Relaxed structures: Fm-3m Au(111) on I-43d Bi4Si3O12(100)

15 cells of Au(111) on 1 of Bi4Si3O12(100), with [3-41] along [001]; the film is strained by −0.4% and −4.2% in the plane and +3.0% along its normal. The learned potential PET-MAD placed the film on the substrate, for up to three pairs of terminations. DFT then relaxed up to 6 Å on each side of the interface, with the rest of the substrate held and the rest of the film rigid, and the same atoms of each slab alone.

The interface (Au75Bi32O96Si24), relaxed in r2SCAN+rVV10:
227
Lattice="10.2388 0 0 0 10.2388 0 0 0 48" pbc="T T F"
O 3.492 2.33 7.419
O 5.059 0.026 7.46
Si 4.612 1.431 8.12
O 4.052 5.006 8.567
O 1.182 4.825 8.684
Bi 3.845 8.925 8.687
Bi 1.823 2.095 8.933
O 5.817 2.278 8.875
O 9.797 1.547 9.319
O 5.632 8.186 9.327
O 3.74 0.775 9.429
Si 2.65 5.071 9.364
O 8.189 3.725 9.68
Bi 5.773 4.239 9.676
O 7.503 6.41 10.005
Bi 9.572 5.408 10.057
O 2.654 6.431 10.234
O 2.712 3.661 10.319
Si 9.009 2.445 10.356
Si 6.514 7.585 10.532
O 3.141 9.016 10.943
O 1.729 1.225 11.116
O 7.296 8.872 11.222
O 8.119 1.488 11.348
O 10.002 3.43 11.337
Bi 5.981 0.85 11.366
Bi 9.396 9.433 11.426
O 5.53 6.952 11.699
Si 2.539 0.011 11.827
O 5.628 3.016 11.803
O 9.674 7.285 11.862
Bi 3.343 6.974 12.161
Bi 1.866 3.362 12.332
O 1.183 5.471 12.464
O 3.84 4.78 12.593
O 3.794 0.629 12.695
O 1.363 9.544 12.749
Si 5.085 3.884 13.096
Si 0.015 6.396 13.099
O 6.462 0.614 13.478
O 8.897 9.624 13.478
O 6.337 4.734 13.707
O 9.021 5.505 13.707
Bi 8.508 3.389 13.922
Bi 6.85 6.85 13.922
O 4.505 2.945 14.31
O 0.614 7.294 14.31
Si 7.679 0 14.372
O 0.386 3.174 14.434
O 4.734 7.065 14.434
Bi 4.29 0.829 14.823
Bi 0.829 9.409 14.823
O 2.174 1.342 15.038
O 2.945 8.897 15.038
O 8.293 1.218 15.267
O 7.065 9.021 15.267
Si 1.28 2.56 15.652
Si 3.84 7.679 15.652
O 8.293 3.902 16.038
O 7.065 6.337 16.038
O 2.174 3.777 16.266
O 2.945 6.462 16.266
Bi 4.29 4.29 16.481
Bi 0.829 5.949 16.481
O 0.386 1.945 16.869
Si 7.679 5.119 16.932
O 4.734 8.293 16.869
O 4.505 2.174 16.994
O 0.614 8.065 16.994
Bi 8.508 1.73 17.382
Bi 6.85 8.508 17.382
O 6.337 0.386 17.597
O 9.021 9.853 17.597
O 6.462 4.505 17.826
O 8.897 5.734 17.826
Si 5.119 1.28 18.212
Si 0 8.959 18.212
O 3.777 4.505 18.597
O 1.342 5.734 18.597
O 3.902 0.386 18.826
O 1.218 9.853 18.826
Bi 1.73 1.73 19.041
Bi 3.389 8.508 19.041
O 5.734 2.174 19.429
O 9.624 8.065 19.429
Si 2.56 5.119 19.492
O 9.853 1.945 19.554
O 5.505 8.293 19.554
Bi 5.949 4.29 19.942
Bi 9.409 5.949 19.942
O 8.065 3.777 20.157
O 7.294 6.462 20.157
O 1.945 3.902 20.386
O 3.174 6.337 20.386
Si 8.959 2.56 20.771
Si 6.399 7.679 20.771
O 1.945 1.218 21.157
O 3.174 9.021 21.157
O 8.065 1.342 21.386
O 7.294 8.897 21.386
Bi 5.949 0.829 21.601
Bi 9.409 9.409 21.601
O 9.853 3.174 21.989
O 5.505 7.065 21.989
Si 2.56 0 22.051
O 5.734 2.945 22.114
O 9.624 7.294 22.114
Bi 1.73 3.389 22.502
Bi 3.389 6.85 22.502
O 3.902 4.734 22.717
O 1.218 5.505 22.717
O 1.343 9.603 22.9
O 3.745 0.624 22.987
Si 5.124 3.837 23.326
Si 0.008 6.413 23.351
O 6.376 0.51 23.697
O 8.88 9.677 23.691
O 8.976 5.539 23.908
O 6.314 4.76 23.956
Bi 8.548 3.416 24.13
Bi 6.87 6.856 24.159
O 4.509 2.944 24.537
O 0.625 7.303 24.534
Si 7.652 0.006 24.582
O 0.419 3.257 24.719
O 4.77 6.929 24.901
Bi 4.201 0.817 25.055
Bi 0.86 9.328 25.067
O 3.05 8.908 25.195
O 8.143 1.3 25.443
O 2.178 1.437 25.409
O 7.106 9.014 25.499
Si 1.297 2.691 25.996
Si 3.911 7.801 26.053
O 8.011 3.828 26.2
Bi 4.153 4.775 26.336
O 7.311 6.449 26.376
O 2.225 3.853 26.655
O 3.104 6.601 26.812
O 0.939 8.336 27.122
O 4.883 8.602 27.063
O 0.302 2.155 27.161
Si 7.437 4.996 27.199
Bi 8.55 1.861 27.503
O 8.959 9.933 27.451
Bi 6.953 8.352 27.569
O 5.955 4.63 27.747
Bi 0.431 6.088 27.818
Si 10.153 9.063 28.15
O 8.611 5.114 28.312
O 9.332 7.707 28.634
O 0.715 9.919 29.239
Au 5.027 1.8 30.525
Au 3.016 3.808 30.523
Au 5.696 4.52 30.515
Au 1.006 5.8 30.536
Au 3.711 6.517 30.532
Au 7.691 2.508 30.64
Au 6.331 7.259 30.605
Au 4.332 9.302 30.599
Au 6.97 10.004 30.583
Au 2.356 1.137 30.729
Au 0.273 3.134 30.671
Au 8.423 5.184 30.683
Au 1.702 8.473 30.786
Au 9.625 0.518 30.854
Au 9.007 7.946 30.906
Au 5.494 0.235 33.116
Au 0.754 1.576 33.142
Au 3.481 2.281 33.11
Au 6.186 2.971 33.11
Au 8.936 3.625 33.108
Au 1.455 4.302 33.091
Au 4.179 4.995 33.081
Au 6.897 5.683 33.084
Au 9.657 6.311 33.096
Au 2.131 7.006 33.106
Au 4.824 7.723 33.115
Au 0.065 9.071 33.143
Au 2.795 9.77 33.121
Au 8.21 0.913 33.159
Au 7.527 8.422 33.164
Au 3.92 0.637 35.529
Au 6.65 1.32 35.529
Au 9.38 2.002 35.529
Au 1.872 2.685 35.529
Au 4.602 3.367 35.529
Au 7.332 4.05 35.529
Au 10.063 4.733 35.529
Au 2.554 5.415 35.529
Au 5.285 6.098 35.529
Au 8.015 6.78 35.529
Au 0.507 7.463 35.529
Au 3.237 8.146 35.529
Au 5.967 8.828 35.529
Au 8.698 9.511 35.529
Au 1.189 10.193 35.529
Au 9.831 0.408 37.98
Au 2.323 1.09 37.98
Au 5.053 1.773 37.98
Au 7.784 2.456 37.98
Au 0.275 3.138 37.98
Au 3.006 3.821 37.98
Au 5.736 4.503 37.98
Au 8.466 5.186 37.98
Au 0.958 5.869 37.98
Au 3.688 6.551 37.98
Au 6.419 7.234 37.98
Au 9.149 7.916 37.98
Au 1.64 8.599 37.98
Au 4.371 9.281 37.98
Au 7.101 9.964 37.98
Au 5.515 0.181 40.495
Au 8.245 0.864 40.495
Au 0.737 1.547 40.495
Au 3.467 2.229 40.495
Au 6.197 2.912 40.495
Au 8.928 3.594 40.495
Au 1.419 4.277 40.495
Au 4.149 4.96 40.495
Au 6.88 5.642 40.495
Au 9.61 6.325 40.495
Au 2.102 7.007 40.495
Au 4.832 7.69 40.495
Au 7.562 8.373 40.495
Au 0.054 9.055 40.495
Au 2.784 9.738 40.495

The strained slab of Fm-3m Au(111) alone (Au75), relaxed in r2SCAN+rVV10:
75
Lattice="10.2388 0 0 0 10.2388 0 0 0 23.04" pbc="T T F"
Au 9.929 0.498 6.669
Au 2.421 1.181 6.669
Au 5.151 1.864 6.669
Au 7.881 2.546 6.669
Au 0.373 3.229 6.669
Au 3.103 3.912 6.669
Au 5.833 4.594 6.669
Au 8.564 5.276 6.669
Au 1.055 5.959 6.669
Au 3.786 6.642 6.669
Au 6.516 7.324 6.669
Au 9.247 8.007 6.669
Au 1.738 8.69 6.669
Au 4.469 9.372 6.669
Au 7.199 10.054 6.669
Au 5.613 0.286 9.13
Au 8.343 0.969 9.13
Au 0.835 1.651 9.13
Au 3.565 2.334 9.13
Au 6.295 3.017 9.13
Au 9.026 3.699 9.13
Au 1.517 4.382 9.13
Au 4.248 5.064 9.13
Au 6.978 5.747 9.13
Au 9.708 6.43 9.13
Au 2.2 7.112 9.13
Au 4.93 7.795 9.13
Au 7.66 8.477 9.13
Au 0.152 9.16 9.13
Au 2.882 9.842 9.13
Au 1.275 0.053 11.525
Au 4.005 0.735 11.525
Au 6.736 1.418 11.525
Au 9.466 2.1 11.525
Au 1.958 2.783 11.525
Au 4.688 3.466 11.525
Au 7.418 4.148 11.525
Au 10.149 4.831 11.525
Au 2.64 5.513 11.525
Au 5.371 6.196 11.525
Au 8.101 6.879 11.525
Au 0.593 7.561 11.525
Au 3.323 8.244 11.525
Au 6.053 8.926 11.525
Au 8.784 9.609 11.525
Au 9.917 0.506 13.975
Au 2.409 1.189 13.975
Au 5.139 1.871 13.975
Au 7.87 2.554 13.975
Au 0.361 3.236 13.975
Au 3.091 3.919 13.975
Au 5.822 4.602 13.975
Au 8.552 5.284 13.975
Au 1.044 5.967 13.975
Au 3.774 6.649 13.975
Au 6.504 7.332 13.975
Au 9.235 8.015 13.975
Au 1.726 8.697 13.975
Au 4.457 9.38 13.975
Au 7.187 10.062 13.975
Au 5.601 0.28 16.491
Au 8.331 0.962 16.491
Au 0.823 1.645 16.491
Au 3.553 2.328 16.491
Au 6.283 3.01 16.491
Au 9.014 3.693 16.491
Au 1.505 4.375 16.491
Au 4.235 5.058 16.491
Au 6.966 5.74 16.491
Au 9.696 6.423 16.491
Au 2.188 7.106 16.491
Au 4.918 7.788 16.491
Au 7.648 8.471 16.491
Au 0.14 9.153 16.491
Au 2.87 9.836 16.491
